Relaxed structures: P4/mmm NbRu(101) on F-43m YNiSb(110)

2 cells of NbRu(101) on 1 of YNiSb(110), with [10-1] along [1-10]; the film is strained by +3.9% and −2.1% in the plane and −1.0% along its normal. The learned potential PET-MAD placed the film on the substrate, for up to three pairs of terminations. DFT then relaxed up to 6 Å on each side of the interface, with the rest of the substrate held and the rest of the film rigid, and the same atoms of each slab alone.

The interface (12 Nb, 10 Ni, 12 Ru, 10 Sb and 10 Y atoms), relaxed in r2SCAN+rVV10:
54
Lattice="4.4633 0 0 0 6.312 0 0 0 48" pbc="T T F"
Sb 2.232 0.065 7.15
Y 2.229 3.201 7.211
Ni 4.46 1.512 7.402
Sb 4.461 3.168 9.437
Ni 2.231 4.711 9.454
Y 0.001 6.306 9.46
Sb 2.232 0 11.686
Ni 0 1.578 11.686
Y 2.232 3.156 11.686
Y 0 0 13.918
Sb 0 3.156 13.918
Ni 2.232 4.734 13.918
Sb 2.232 0 16.15
Ni 0 1.578 16.15
Y 2.232 3.156 16.15
Y 0 0 18.381
Sb 0 3.156 18.381
Ni 2.232 4.734 18.381
Sb 2.232 0 20.613
Ni 0 1.578 20.613
Y 2.232 3.156 20.613
Y 4.462 6.292 22.826
Sb 4.462 3.145 22.852
Ni 2.23 4.714 22.856
Sb 2.229 0.003 25.03
Ni 4.46 1.566 25.039
Y 2.228 3.148 25.11
Y 4.459 6.219 27.24
Sb 4.455 3.01 27.352
Ni 2.227 4.551 27.628
Nb 2.21 2.986 29.543
Ru 4.417 1.512 29.679
Ru 4.417 4.644 29.693
Nb 2.216 6.198 29.73
Ru 2.23 4.573 31.682
Ru 2.23 1.48 31.757
Nb 0.037 3.048 31.997
Nb 0.052 6.189 31.992
Nb 2.814 3.017 34.011
Nb 2.816 6.184 33.986
Ru 0.612 1.446 34.309
Ru 0.629 4.611 34.289
Ru 2.907 1.444 36.374
Nb 0.676 3.022 36.374
Ru 2.907 4.6 36.374
Nb 0.676 6.178 36.374
Nb 2.943 3.024 38.608
Nb 2.943 6.18 38.608
Ru 0.718 1.446 38.654
Ru 0.718 4.602 38.654
Ru 2.958 1.446 40.664
Ru 2.958 4.602 40.664
Nb 0.712 3.024 40.877
Nb 0.712 6.18 40.877

The strained slab of P4/mmm NbRu(101) alone (12 Nb and 12 Ru atoms), relaxed in r2SCAN+rVV10:
24
Lattice="4.4633 0 0 0 6.312 0 0 0 25.6" pbc="T T F"
Nb 2.236 2.962 7.102
Nb 2.236 6.118 7.102
Ru 0.013 1.384 7.374
Ru 0.013 4.54 7.374
Ru 2.219 1.384 9.367
Nb 4.449 2.962 9.4
Ru 2.219 4.54 9.367
Nb 4.449 6.118 9.4
Ru 0.014 1.384 11.503
Ru 0.014 4.54 11.503
Nb 2.251 2.962 11.761
Nb 2.251 6.118 11.761
Ru 2.804 1.384 13.907
Nb 0.573 2.962 13.907
Ru 2.804 4.54 13.907
Nb 0.573 6.118 13.907
Nb 2.84 2.964 16.14
Nb 2.84 6.12 16.14
Ru 0.615 1.386 16.187
Ru 0.615 4.542 16.187
Ru 2.854 1.386 18.196
Ru 2.854 4.542 18.196
Nb 0.609 2.963 18.41
Nb 0.609 6.119 18.41
